Relaxed point defects in Ti2Sn3O10 (Cmm2)

Each is one defect in a periodic cell, named by the atoms that it adds and removes. Nearby atoms may have rearranged, and its site needn't be the most stable one. Unless it was free, the lattice is the bulk crystal's, which may come from another functional.

Ga in place of one Sn atom (GaO160Sn47Ti32, charge -1), relaxed in r2SCAN:
240
Lattice="0 13.2865 0 -13.267 6.6432 0 0 0 15.5515" pbc="T T T"
Ti -0.001 0.039 0.025
Ti -3.252 3.323 0.009
O -1.324 3.323 0.045
Ti -6.634 6.644 0
Ti -0.001 6.609 0.025
O -11.944 9.966 0.045
Ti -10.018 9.967 0.009
Ti -3.326 9.965 0.001
Ti -6.634 13.287 0
Ti -9.942 16.61 0.001
O -0.001 1.266 1.513
O -3.326 2.073 1.514
Sn -6.602 3.322 1.519
Ga -0.002 3.328 1.517
O -3.326 4.572 1.512
O -6.63 5.402 1.514
O -0.001 5.379 1.512
Sn -9.947 6.646 1.519
Sn -3.321 6.642 1.519
O -6.638 7.886 1.514
O -0.001 7.888 1.514
O -9.942 8.716 1.514
O -3.324 8.721 1.514
Sn -6.667 9.966 1.519
Sn -0.001 9.966 1.52
O -9.943 11.216 1.512
O -3.324 11.21 1.514
O -6.637 12.046 1.514
O 0 12.044 1.514
Sn -9.947 13.286 1.519
Sn -3.321 13.289 1.519
O -6.631 14.529 1.514
O -9.944 15.365 1.514
O -9.944 17.854 1.514
Ti -0.001 0.038 2.992
Ti -3.25 3.321 3.008
O -1.324 3.324 2.987
Ti -6.634 6.644 3.02
Ti -0.001 6.609 2.994
O -11.945 9.966 2.987
Ti -10.018 9.964 3.007
Ti -3.327 9.965 3.018
Ti -6.634 13.287 3.02
Ti -9.942 16.609 3.018
O -5.27 3.322 3.063
O -11.294 6.644 3.056
O -8.601 6.64 3.06
O -4.667 6.648 3.06
O -1.974 6.644 3.056
O -7.998 9.966 3.063
O -5.298 9.966 3.052
O -1.354 9.966 3.056
O -11.294 13.289 3.056
O -8.601 13.291 3.06
O -4.667 13.283 3.06
O -1.974 13.286 3.056
O -11.914 16.609 3.056
O -7.97 16.609 3.052
O -0.001 1.271 4.553
O -3.299 2.049 4.556
Sn -6.616 3.322 4.615
Sn -0.001 3.323 4.561
O -3.299 4.596 4.556
O -6.631 5.374 4.556
O -0.001 5.374 4.552
Sn -9.953 6.644 4.623
Sn -3.316 6.644 4.622
O -6.637 7.914 4.556
O -0.001 7.917 4.551
O -9.97 8.692 4.556
O -3.324 8.694 4.554
Sn -6.652 9.966 4.615
Sn -0.001 9.966 4.622
O -9.969 11.24 4.556
O -3.323 11.237 4.554
O -6.637 12.017 4.556
O -0.001 12.014 4.551
Sn -9.953 13.287 4.622
Sn -3.316 13.287 4.622
O -6.631 14.557 4.556
O -9.945 15.337 4.554
O -9.945 17.88 4.555
O -5.353 3.322 6.241
Sn -3.305 3.323 6.178
O -1.262 3.323 6.218
O -11.221 6.638 6.242
O -8.679 6.645 6.24
Sn -6.634 6.644 6.181
O -4.589 6.643 6.24
O -2.047 6.65 6.241
Sn -0.001 6.652 6.174
O -12.006 9.966 6.218
Sn -9.963 9.966 6.178
O -7.915 9.965 6.241
O -5.372 9.966 6.235
Sn -3.324 9.966 6.181
O -1.277 9.965 6.242
O -11.221 13.293 6.242
O -8.679 13.286 6.24
Sn -6.634 13.287 6.181
O -4.589 13.288 6.24
O -2.047 13.282 6.241
Sn -0.001 13.279 6.173
O -11.992 16.609 6.242
Sn -9.944 16.608 6.181
O -7.896 16.608 6.235
Ti -0.001 3.322 7.737
O -0.001 1.322 7.781
O -3.311 1.998 7.786
Ti -6.629 3.322 7.753
O -3.311 4.647 7.786
O -6.633 5.32 7.787
O -0.001 5.323 7.781
Ti -9.952 6.644 7.754
Ti -3.316 6.643 7.754
O -6.635 7.967 7.787
O -0.001 7.969 7.788
O -9.957 8.641 7.786
O -3.322 8.643 7.787
Ti -6.639 9.965 7.753
Ti -0.001 9.966 7.754
O -9.957 11.29 7.786
O -3.323 11.289 7.787
O -6.635 11.964 7.787
O -0.001 11.962 7.788
Ti -9.952 13.286 7.754
Ti -3.316 13.288 7.754
O -6.633 14.61 7.787
O -9.946 15.285 7.787
O -9.946 17.931 7.787
Ti 0 0.005 9.212
O -5.306 3.322 9.174
Ti -3.309 3.323 9.213
O -1.32 3.322 9.174
O -11.274 6.641 9.174
O -8.626 6.645 9.174
Ti -6.634 6.644 9.213
O -4.642 6.643 9.174
O -1.994 6.647 9.174
Ti -0.001 6.64 9.213
O -11.948 9.965 9.174
Ti -9.959 9.965 9.213
O -7.962 9.965 9.174
O -5.315 9.965 9.175
Ti -3.319 9.966 9.213
O -1.327 9.966 9.175
O -11.274 13.289 9.174
O -8.626 13.285 9.174
Ti -6.634 13.287 9.213
O -4.642 13.289 9.174
O -1.994 13.286 9.174
O -11.941 16.609 9.175
Ti -9.948 16.609 9.213
O -7.953 16.609 9.174
O 0 1.268 10.744
O -3.311 2.053 10.74
O -3.311 4.593 10.74
O -6.632 5.375 10.74
O -0.001 5.377 10.745
O -6.635 7.913 10.739
O 0 7.915 10.738
O -9.957 8.695 10.74
O -3.323 8.697 10.74
O -9.958 11.235 10.74
O -3.323 11.235 10.74
O -6.635 12.018 10.74
O -0.001 12.016 10.738
O -6.633 14.557 10.74
O -9.945 15.34 10.74
O -9.945 17.878 10.739
Sn -6.628 3.322 10.762
Sn -0.001 3.322 10.773
Sn -9.951 6.644 10.76
Sn -3.317 6.644 10.76
Sn -6.64 9.966 10.762
Sn -0.001 9.966 10.762
Sn -9.951 13.287 10.76
Sn -3.317 13.287 10.76
O -5.335 3.322 12.367
Sn -3.306 3.322 12.386
O -1.281 3.322 12.389
O -11.239 6.638 12.366
O -8.662 6.645 12.367
Sn -6.634 6.644 12.383
O -4.607 6.643 12.367
O -2.029 6.651 12.367
Sn -0.001 6.653 12.391
O -11.987 9.966 12.389
Sn -9.963 9.965 12.386
O -7.933 9.966 12.367
O -5.354 9.965 12.372
Sn -3.325 9.966 12.384
O -1.294 9.965 12.367
O -11.239 13.294 12.367
O -8.662 13.287 12.368
Sn -6.634 13.287 12.383
O -4.607 13.288 12.367
O -2.029 13.281 12.367
Sn -0.001 13.278 12.39
O -11.974 16.61 12.367
Sn -9.944 16.609 12.384
O -7.914 16.609 12.372
O 0 1.269 14.024
O -3.3 2.051 14.021
Sn -6.617 3.323 13.978
Sn -0.001 3.323 14.029
O -3.3 4.594 14.021
O -6.631 5.376 14.021
O -0.001 5.376 14.024
Sn -9.953 6.644 13.97
Sn -3.316 6.644 13.97
O -6.637 7.912 14.021
O 0 7.916 14.026
O -9.968 8.694 14.021
O -3.323 8.697 14.023
Sn -6.651 9.966 13.978
Sn -0.001 9.966 13.972
O -9.968 11.238 14.021
O -3.323 11.234 14.023
O -6.636 12.019 14.021
O -0.001 12.016 14.026
Sn -9.953 13.288 13.971
Sn -3.316 13.288 13.971
O -6.631 14.556 14.021
O -9.945 15.341 14.023
O -9.945 17.878 14.023
O -5.27 3.322 15.524
O -11.293 6.644 15.531
O -8.602 6.64 15.527
O -4.666 6.648 15.527
O -1.975 6.645 15.531
O -7.997 9.966 15.524
O -5.298 9.965 15.535
O -1.353 9.966 15.532
O -11.293 13.288 15.531
O -8.602 13.292 15.527
O -4.666 13.283 15.527
O -1.975 13.287 15.531
O -11.915 16.609 15.532
O -7.97 16.609 15.535

Pb in place of one Ti atom (O80PbSn24Ti15), loosely relaxed in r2SCAN:
120
Lattice="6.6335 -6.6432 0 -6.6335 -6.6432 0 0 0 -15.5515" pbc="T T T"
Ti -0.001 -6.643 -15.546
Ti -0.001 0 -15.529
O -0.001 -12.035 -14.039
Sn -0.001 -9.957 -14.031
O -3.32 -8.719 -14.037
O 3.318 -8.719 -14.037
O 0 -7.886 -14.036
Sn -3.313 -6.643 -14.033
Sn 3.312 -6.643 -14.033
O -0.001 -5.4 -14.036
O -3.32 -4.567 -14.037
O 3.318 -4.567 -14.038
Sn -0.001 -3.329 -14.033
O 0 -1.25 -14.038
Ti -0.001 0 -12.553
O -1.35 -9.957 -12.499
O 1.349 -9.957 -12.499
O -4.668 -6.643 -12.504
O -1.97 -6.642 -12.496
Ti 0 -6.643 -12.531
O 1.969 -6.643 -12.496
O 4.667 -6.642 -12.504
Ti -3.317 -3.321 -12.534
O -1.35 -3.329 -12.499
O 1.348 -3.329 -12.499
Ti 3.316 -3.321 -12.534
O -0.001 -12.006 -11.035
O -3.328 -8.691 -11.004
O 3.327 -8.691 -11.004
O -0.001 -7.909 -11.007
O -0.001 -5.378 -11.007
O -3.328 -4.594 -11.004
O 3.326 -4.594 -11.003
O -0.002 -1.281 -11.036
Sn -0.001 -9.956 -10.938
Sn -3.323 -6.642 -10.942
Sn 3.322 -6.642 -10.942
Sn -0.001 -3.331 -10.937
Sn -0.002 -6.644 -9.38
Sn -3.317 -3.321 -9.376
Sn 3.316 -3.32 -9.376
Sn -0.001 -0.001 -9.441
O -1.278 -9.922 -9.331
O 1.276 -9.922 -9.331
O -4.574 -6.642 -9.317
O -2.035 -6.643 -9.33
O 2.032 -6.643 -9.33
O 4.571 -6.641 -9.316
O -1.278 -3.366 -9.331
O 1.276 -3.364 -9.331
O 0 -11.901 -7.937
O -0.001 -1.387 -7.939
Ti 0 -9.96 -7.813
O -3.302 -8.643 -7.768
O 3.3 -8.643 -7.769
O -0.001 -7.966 -7.772
Ti -3.277 -6.642 -7.822
Ti 3.271 -6.642 -7.823
O -0.001 -5.319 -7.772
O -3.301 -4.642 -7.768
O 3.299 -4.642 -7.768
Ti 0 -3.34 -7.812
O -1.315 -9.999 -6.372
O 1.314 -9.999 -6.372
O -4.53 -6.641 -6.368
O -1.966 -6.644 -6.38
O 1.964 -6.643 -6.38
O 4.527 -6.642 -6.368
O -1.315 -3.284 -6.37
O 1.314 -3.287 -6.372
Ti 3.317 -9.963 -6.341
Ti -0.002 -6.65 -6.35
Ti 3.317 -3.321 -6.341
Pb -0.002 -0.007 -6.314
Sn -0.001 -9.926 -4.775
O -3.296 -8.695 -4.807
O 3.292 -8.696 -4.807
O 0 -7.899 -4.805
Sn -3.267 -6.643 -4.77
Sn 3.265 -6.643 -4.771
O -0.001 -5.39 -4.805
O -3.294 -4.59 -4.808
O 3.293 -4.59 -4.807
Sn 0 -3.364 -4.774
O -0.002 -11.955 -4.661
O 0.004 -1.335 -4.656
O -1.294 -9.926 -3.166
O 1.292 -9.929 -3.165
O -4.594 -6.64 -3.176
O -2.016 -6.644 -3.157
Sn -0.001 -6.642 -3.154
O 2.015 -6.642 -3.157
O 4.592 -6.644 -3.176
O -1.294 -3.36 -3.165
O 1.292 -3.364 -3.164
Sn -3.318 -3.322 -3.165
Sn 3.316 -3.321 -3.165
Sn 6.633 -6.642 -3.101
Sn -0.002 -9.956 -1.575
Sn -3.325 -6.643 -1.573
Sn 3.324 -6.643 -1.572
Sn -0.002 -3.329 -1.574
O -0.002 -12.008 -1.493
O -3.328 -8.695 -1.522
O 3.326 -8.695 -1.522
O 0 -7.907 -1.515
O -0.002 -5.378 -1.514
O -3.327 -4.59 -1.521
O 3.328 -4.591 -1.521
O 0 -1.277 -1.494
O -1.348 -9.956 -0.016
O 1.347 -9.957 -0.017
Ti 3.316 -9.964 0
O -4.668 -6.642 -0.012
O -1.972 -6.644 -0.02
O 1.97 -6.643 -0.021
O 4.667 -6.644 -0.012
O -1.349 -3.328 -0.016
O 1.348 -3.329 -0.017
Ti 3.316 -3.322 0

Pb in place of one Ti atom (O80PbSn24Ti15, charge +2), loosely relaxed in r2SCAN:
120
Lattice="6.6335 -6.6432 0 -6.6335 -6.6432 0 0 0 -15.5515" pbc="T T T"
O 0.006 -12.043 -14.054
Sn 0.027 -9.966 -14.061
O -3.315 -8.72 -14.055
O 3.336 -8.72 -14.053
O 3.32 -4.567 -14.051
Sn 0.005 -3.334 -14.055
O -0.001 -1.253 -14.054
O 0.008 -7.896 -14.05
Sn -3.312 -6.641 -14.041
Sn 3.313 -6.645 -14.039
O 0.001 -5.411 -14.048
O -3.3 -4.567 -14.045
Ti -0.01 -13.263 -12.598
Ti -3.318 -9.961 -12.574
O -1.351 -9.969 -12.551
Ti -0.006 -6.703 -12.572
Ti -3.284 -3.315 -12.558
O 1.361 -9.978 -12.521
O -1.962 -6.673 -12.501
O -4.669 -6.623 -12.506
O 1.966 -6.648 -12.498
O 4.666 -6.63 -12.504
O -1.326 -3.322 -12.519
O 1.373 -3.336 -12.537
O 0.019 -1.329 -11.085
O -0.043 -12.059 -11.008
Sn -0.027 -9.984 -11.026
O -3.315 -8.682 -10.997
O 3.364 -8.678 -11.01
O 0.008 -7.906 -10.984
O 0.004 -5.344 -11.024
O -3.217 -4.597 -11.034
O 3.326 -4.577 -10.989
Sn 0.055 -3.337 -10.986
Sn -3.337 -6.635 -10.948
Sn 3.31 -6.626 -10.94
O 1.41 -10.164 -9.57
Sn -0.027 -0.145 -9.495
O -1.217 -9.959 -9.377
Sn -3.263 -9.946 -9.376
Sn -0.027 -6.542 -9.419
Sn -3.207 -3.334 -9.418
O -4.64 -6.597 -9.296
O -2.084 -6.594 -9.312
O 2.029 -6.64 -9.314
O 4.593 -6.636 -9.288
O -1.2 -3.242 -9.326
O 1.301 -3.246 -9.308
Pb 0.352 -9.72 -7.901
O 3.189 -8.678 -7.807
O -0.094 -7.751 -7.784
Ti 3.274 -6.682 -7.793
Ti -3.32 -6.621 -7.798
O -0.001 -5.221 -7.78
O 3.267 -4.654 -7.776
O -3.315 -4.617 -7.768
Ti 0.034 -3.326 -7.847
O -0.012 -1.167 -7.759
O -3.236 -8.66 -7.72
O -0.561 -11.566 -7.144
O -1.247 -10.427 -6.38
O -4.704 -6.601 -6.394
O -2.018 -6.566 -6.375
O 1.948 -6.64 -6.367
Ti 3.172 -3.39 -6.351
O -1.287 -3.258 -6.382
O 4.574 -6.751 -6.349
Ti -0.03 -6.55 -6.26
Ti -3.204 -3.334 -6.284
O 1.298 -3.26 -6.348
O 1.433 -9.93 -6.183
Ti 6.57 -6.695 -6.194
O -3.211 -8.723 -4.875
O -0.08 -7.937 -4.871
O 3.377 -8.707 -4.78
Sn -3.349 -6.659 -4.799
Sn 3.282 -6.664 -4.765
O 0.002 -5.353 -4.783
O -3.28 -4.598 -4.801
O 3.258 -4.607 -4.811
Sn -0.021 -3.312 -4.754
O -0.036 -1.265 -4.767
O 0.026 -12.049 -4.702
Sn 0.052 -10.008 -4.711
Sn -3.303 -9.959 -3.18
O -1.275 -9.978 -3.177
O -4.613 -6.704 -3.187
Sn -0.026 -6.69 -3.156
O 1.992 -6.692 -3.185
O -2.038 -6.648 -3.203
O 4.588 -6.631 -3.171
O -1.277 -3.331 -3.164
O 1.303 -3.272 -3.2
O 1.315 -9.938 -3.138
Sn 6.619 -6.645 -3.092
Sn -3.296 -3.325 -3.143
Sn 0.006 -9.965 -1.557
Sn -3.316 -6.654 -1.586
Sn 3.3 -6.646 -1.577
O 3.302 -4.593 -1.552
Sn 0.027 -3.338 -1.584
O 0.014 -12.009 -1.502
O -3.294 -8.702 -1.542
O 3.337 -8.696 -1.52
O -0.02 -7.927 -1.526
O 0.013 -5.386 -1.549
O -3.314 -4.606 -1.534
O -0.009 -1.288 -1.508
Ti -3.308 -9.972 -0.02
O -1.345 -9.977 -0.021
O 1.367 -9.963 -0.029
O -4.663 -6.656 -0.027
O -1.964 -6.64 -0.03
Ti -0.005 -6.616 -0.014
O 1.963 -6.643 -0.024
O 4.664 -6.634 -0.027
Ti -3.298 -3.326 -0.007
O -1.334 -3.345 -0.041
O 1.358 -3.331 -0.032
Ti -0.003 -0.021 -0.004

Pb in place of one Ti atom (O80PbSn24Ti15, charge -2), loosely relaxed in r2SCAN:
120
Lattice="6.6335 -6.6432 0 -6.6335 -6.6432 0 0 0 -15.5515" pbc="T T T"
Ti -6.631 -6.643 -15.521
Ti 0.004 -6.643 -15.544
O 0.004 -12.029 -14.036
Sn 0.005 -9.954 -14.031
O -3.316 -8.717 -14.041
O 3.328 -8.717 -14.04
O 0.004 -7.889 -14.044
Sn -3.31 -6.643 -14.031
Sn 3.322 -6.643 -14.03
O 0.005 -5.397 -14.044
O -3.316 -4.569 -14.041
O 3.327 -4.569 -14.04
Sn 0.005 -3.332 -14.031
O 0.004 -1.257 -14.036
Ti -3.312 -9.965 -12.53
O -1.345 -9.948 -12.506
O 1.355 -9.949 -12.507
Ti -6.629 -6.644 -12.549
O -4.659 -6.643 -12.505
O -1.966 -6.643 -12.508
Ti 0.004 -6.643 -12.525
O 1.976 -6.643 -12.508
O 4.669 -6.643 -12.504
Ti -3.312 -3.321 -12.53
O -1.345 -3.339 -12.506
O 1.354 -3.337 -12.507
O 0.004 -12 -11.069
O 0.004 -1.287 -11.069
O -3.344 -8.691 -11.027
O 3.354 -8.692 -11.027
O 0.006 -7.901 -11.044
O 0.006 -5.386 -11.043
O -3.344 -4.595 -11.027
O 3.353 -4.595 -11.027
Sn 0.006 -9.948 -10.938
Sn -3.3 -6.643 -10.94
Sn 3.309 -6.643 -10.941
Sn 0.006 -3.339 -10.938
Sn -6.63 -6.644 -9.459
Sn -3.312 -9.965 -9.385
O -1.294 -9.826 -9.378
O 1.304 -9.831 -9.378
O -2.01 -6.643 -9.361
Sn 0.006 -6.645 -9.382
O 2.021 -6.644 -9.361
O -1.294 -3.459 -9.378
O 1.303 -3.452 -9.377
Sn -3.312 -3.321 -9.385
O -4.564 -6.644 -9.338
O 4.571 -6.643 -9.338
O 0.001 -11.763 -8.149
O -0.001 -1.52 -8.146
Ti 0.004 -9.967 -7.824
O -3.308 -8.655 -7.781
O 3.314 -8.654 -7.78
O 0.008 -7.959 -7.783
Ti -3.296 -6.643 -7.812
Ti 3.307 -6.643 -7.812
O 0.009 -5.328 -7.784
O -3.309 -4.633 -7.78
O 3.313 -4.633 -7.78
Ti 0.004 -3.318 -7.824
O -1.314 -10.001 -6.362
O 1.322 -10.004 -6.359
O -4.386 -6.646 -6.375
O -1.914 -6.643 -6.365
Ti 0.006 -6.641 -6.37
O 1.922 -6.644 -6.356
O 4.399 -6.643 -6.381
O -1.314 -3.287 -6.363
O 1.321 -3.281 -6.359
Ti -3.313 -9.963 -6.347
Pb -6.626 -6.64 -6.289
Ti -3.313 -3.322 -6.348
Sn 0.003 -9.918 -4.759
O -3.28 -8.698 -4.793
O 3.296 -8.697 -4.793
O -0.001 -7.901 -4.78
Sn -3.21 -6.643 -4.761
Sn 3.234 -6.643 -4.763
O 0.001 -5.386 -4.78
O -3.281 -4.589 -4.793
O 3.295 -4.589 -4.793
Sn 0.003 -3.368 -4.76
O -0.002 -11.878 -4.482
O -0.006 -1.406 -4.486
Sn -3.311 -9.966 -3.163
O -4.568 -6.645 -3.164
Sn 0.009 -6.644 -3.151
O 4.578 -6.642 -3.159
Sn -3.311 -3.321 -3.163
O -1.298 -9.858 -3.127
O 1.31 -9.859 -3.131
Sn -6.627 -6.644 -3.074
O -2 -6.642 -3.123
O 2.015 -6.644 -3.129
O -1.298 -3.429 -3.128
O 1.31 -3.424 -3.132
Sn 0.008 -9.952 -1.568
Sn -3.33 -6.643 -1.564
Sn 3.336 -6.643 -1.563
Sn 0.008 -3.335 -1.569
O 0.008 -12.002 -1.454
O -3.338 -8.696 -1.506
O 3.348 -8.696 -1.506
O 0.007 -7.902 -1.495
O 0.009 -5.385 -1.495
O -3.34 -4.591 -1.506
O 3.347 -4.591 -1.506
O 0.006 -1.284 -1.454
Ti -3.312 -9.963 0.001
O -1.343 -9.951 -0.011
O 1.354 -9.95 -0.01
O -4.664 -6.644 -0.001
O -1.972 -6.642 -0.018
O 1.982 -6.644 -0.016
O 4.673 -6.643 -0.002
Ti -3.312 -3.322 0.001
O -1.343 -3.337 -0.012
O 1.354 -3.336 -0.01

Pb in place of one Ti atom (O80PbSn24Ti15, charge -1, atomic moments summing to 0.9 μB), loosely relaxed in r2SCAN:
120
Lattice="6.6335 -6.6432 0 -6.6335 -6.6432 0 0 0 -15.5515" pbc="T T T"
Ti 0.004 -6.635 -15.549
Sn 0.003 -9.965 -14.054
O -3.325 -8.718 -14.05
O 3.309 -4.569 -14.051
O 0.003 -1.251 -14.05
O 0.004 -12.035 -14.049
O 3.331 -8.718 -14.049
O 0.003 -7.894 -14.049
Sn -3.312 -6.643 -14.038
Sn 3.322 -6.643 -14.038
O 0.003 -5.392 -14.049
O -3.302 -4.569 -14.049
Sn 0.003 -3.321 -14.041
Ti 0.004 -13.265 -12.542
O -1.352 -9.965 -12.534
O 1.359 -9.965 -12.535
O -1.966 -6.657 -12.506
Ti 0.003 -6.662 -12.542
O 1.972 -6.658 -12.507
O -4.661 -6.629 -12.506
O 4.669 -6.628 -12.507
Ti -3.3 -3.322 -12.538
O -1.342 -3.322 -12.51
O 1.348 -3.321 -12.51
Ti 3.306 -3.321 -12.536
O 0.003 -12.04 -11.011
Sn 0.004 -9.965 -11.001
O -3.348 -8.691 -11.028
O 3.355 -8.689 -11.026
O 0.002 -7.889 -11.011
O 0.004 -5.355 -11.023
O -3.28 -4.596 -11.026
O 3.284 -4.597 -11.027
O 0.001 -1.288 -11.024
Sn -3.312 -6.642 -10.937
Sn 3.322 -6.644 -10.941
Sn 0.003 -3.322 -10.943
O -1.346 -9.966 -9.498
O 1.347 -9.963 -9.495
Sn 0.001 -6.581 -9.384
Sn -3.279 -3.321 -9.386
Sn 3.28 -3.323 -9.387
Sn 0.004 -0.064 -9.386
O -4.581 -6.671 -9.325
O 4.588 -6.668 -9.325
O -2.046 -6.617 -9.325
O 2.052 -6.617 -9.327
O -1.261 -3.322 -9.326
O 1.265 -3.319 -9.327
O 0.006 -12.109 -7.773
Pb -0.002 -9.966 -7.809
O -3.28 -8.652 -7.771
O 3.287 -8.647 -7.772
O 0.006 -7.822 -7.773
Ti -3.315 -6.644 -7.788
Ti 3.318 -6.644 -7.801
O 0.006 -5.275 -7.777
O -3.348 -4.635 -7.771
O 3.351 -4.639 -7.771
Ti -0.004 -3.328 -7.775
O 0.002 -1.367 -7.774
O -4.628 -6.661 -6.37
O 4.637 -6.658 -6.37
O -1.996 -6.629 -6.372
O 2.004 -6.628 -6.367
O -1.318 -3.322 -6.36
O 1.326 -3.322 -6.358
Ti 0.012 -6.618 -6.307
Ti -3.306 -3.324 -6.319
Ti 3.3 -3.321 -6.319
Ti -0.006 -0.036 -6.312
O -1.412 -9.965 -6.166
O 1.416 -9.962 -6.167
O 0.004 -12.028 -4.79
O -3.366 -8.685 -4.779
O 3.372 -8.684 -4.781
O 0.003 -7.903 -4.79
Sn -3.311 -6.643 -4.785
Sn 3.323 -6.644 -4.784
O 0.003 -5.354 -4.781
O -3.263 -4.602 -4.782
O 3.268 -4.603 -4.778
Sn 0.002 -3.323 -4.772
O 0.004 -1.291 -4.78
Sn 0.002 -9.967 -4.716
O -2.023 -6.659 -3.171
O 2.032 -6.66 -3.17
Sn -6.628 -6.641 -3.162
O -4.601 -6.627 -3.171
Sn 0.004 -6.643 -3.161
O 4.611 -6.627 -3.17
Sn -3.304 -3.321 -3.166
O -1.283 -3.323 -3.159
O 1.289 -3.322 -3.16
Sn 3.31 -3.322 -3.163
O -1.296 -9.965 -3.135
O 1.303 -9.965 -3.137
Sn 0.005 -9.965 -1.561
Sn -3.312 -6.643 -1.582
Sn 3.322 -6.643 -1.58
Sn 0.004 -3.321 -1.579
O 0.005 -12.016 -1.521
O -3.323 -8.695 -1.523
O 3.329 -8.695 -1.523
O 0.004 -7.913 -1.52
O 0.004 -5.374 -1.524
O -3.305 -4.591 -1.523
O 3.311 -4.592 -1.522
O 0.005 -1.268 -1.525
O -1.351 -9.964 -0.024
O 1.358 -9.964 -0.022
O -4.66 -6.641 -0.024
O -1.966 -6.645 -0.024
O 1.973 -6.646 -0.023
O 4.668 -6.641 -0.024
Ti -3.306 -3.321 -0.002
O -1.343 -3.321 -0.027
O 1.349 -3.321 -0.025
Ti 3.313 -3.322 -0.001
Ti 0.004 -0.009 0.002

Pb in place of one Ti atom (O80PbSn24Ti15, charge +1, atomic moments summing to 0.9 μB), loosely relaxed in r2SCAN:
120
Lattice="6.6335 -6.6432 0 -6.6335 -6.6432 0 0 0 -15.5515" pbc="T T T"
O -4.677 -6.65 -15.549
Ti 0.009 -6.628 -15.535
Ti 3.317 -3.336 -15.547
Ti -0.01 -0.024 -15.512
O 0.003 -12.037 -14.03
Sn 0.008 -9.963 -14.024
O -3.314 -8.725 -14.029
O 3.319 -8.714 -14.04
O 0.01 -7.897 -14.024
Sn -3.313 -6.649 -14.042
Sn 3.311 -6.649 -14.025
O 0.016 -5.408 -14.027
O -3.329 -4.565 -14.035
O 3.319 -4.574 -14.032
Sn 0.005 -3.336 -14.032
O -0.007 -1.257 -14.028
Ti -0.001 -13.281 -12.563
Ti -3.314 -3.328 -12.553
Ti -3.307 -9.968 -12.542
O -1.34 -9.975 -12.489
O 1.35 -9.942 -12.479
O -4.667 -6.651 -12.523
Ti 0.02 -6.669 -12.544
O 1.974 -6.653 -12.481
O -1.954 -6.638 -12.528
O 4.673 -6.62 -12.501
O -1.347 -3.342 -12.51
O 1.361 -3.328 -12.501
O -0.013 -1.299 -11.061
O 0.019 -12.014 -11.014
O -3.269 -8.691 -10.998
O 3.369 -8.65 -10.999
O -0.043 -7.917 -10.977
Sn -3.291 -6.632 -11.009
O 0.005 -5.383 -11.029
O -3.332 -4.572 -11.024
O 3.337 -4.583 -10.989
Sn 0.007 -3.341 -10.957
Sn -0.005 -9.965 -10.921
Sn 3.341 -6.614 -10.938
Sn -6.579 -6.685 -9.467
Sn -3.3 -9.934 -9.371
Sn 3.34 -9.923 -9.408
O -4.543 -6.671 -9.443
O -2.044 -6.598 -9.358
Sn 0.003 -6.601 -9.4
O -1.265 -3.44 -9.363
O -1.241 -10.077 -9.253
O 1.293 -9.88 -9.321
O 2.031 -6.633 -9.329
O 4.619 -6.548 -9.271
O 1.292 -3.446 -9.343
O -0.011 -1.507 -8.098
Ti 3.295 -6.598 -7.855
Ti -3.283 -6.548 -7.932
Ti 0.02 -3.401 -7.857
O 0.472 -12.015 -7.817
Ti 0.072 -9.821 -7.78
O -3.372 -8.581 -7.752
O 3.337 -8.591 -7.78
O -0.062 -7.948 -7.796
O -3.185 -4.554 -7.798
O 3.248 -4.605 -7.758
O -0.064 -5.364 -7.737
O -5.028 -6.013 -7.074
O -1.31 -10.022 -6.413
O 1.339 -9.908 -6.366
Ti 3.371 -9.901 -6.355
O -2.174 -6.637 -6.383
O 4.425 -6.533 -6.368
O 1.286 -3.297 -6.35
Ti -3.334 -9.946 -6.348
Ti 0.027 -6.676 -6.297
O 1.89 -6.652 -6.345
O -1.282 -3.202 -6.323
Pb -0.172 -0.467 -6.18
Sn -0.015 -10.019 -4.781
O 3.325 -8.674 -4.798
O -3.386 -8.632 -4.811
O -0.078 -7.951 -4.8
O -0.09 -5.465 -4.792
O -3.335 -4.59 -4.837
O 3.273 -4.546 -4.812
O 0.018 -12.03 -4.682
Sn -3.204 -6.605 -4.674
Sn 3.232 -6.61 -4.748
Sn 0.01 -3.461 -4.724
O 0.124 -1.491 -4.347
Sn 3.295 -9.961 -3.162
O -1.312 -9.946 -3.171
O 1.273 -9.936 -3.169
O -4.571 -6.573 -3.154
O 4.585 -6.62 -3.179
Sn 3.298 -3.306 -3.153
Sn 0.001 -13.234 -3.053
O -1.998 -6.659 -3.089
Sn 0.005 -6.704 -3.114
O 2.003 -6.647 -3.147
O -1.322 -3.468 -3.144
O 1.295 -3.538 -3.12
Sn -0.016 -9.961 -1.563
Sn 3.334 -6.639 -1.562
Sn -0.019 -3.342 -1.563
O -0.005 -11.995 -1.457
O -3.35 -8.689 -1.524
O 3.328 -8.69 -1.53
O 0.005 -7.934 -1.491
Sn -3.333 -6.636 -1.526
O -0.009 -5.408 -1.49
O -3.343 -4.586 -1.51
O 3.349 -4.59 -1.506
O 0.002 -1.28 -1.47
O -1.354 -9.953 -0.001
O 1.348 -9.957 -0.012
Ti 3.307 -9.962 -0.004
O 4.669 -6.652 -0.002
O -1.966 -6.647 -0.008
O 1.976 -6.643 -0.017
O -1.353 -3.338 -0.008
O 1.345 -3.339 -0.016
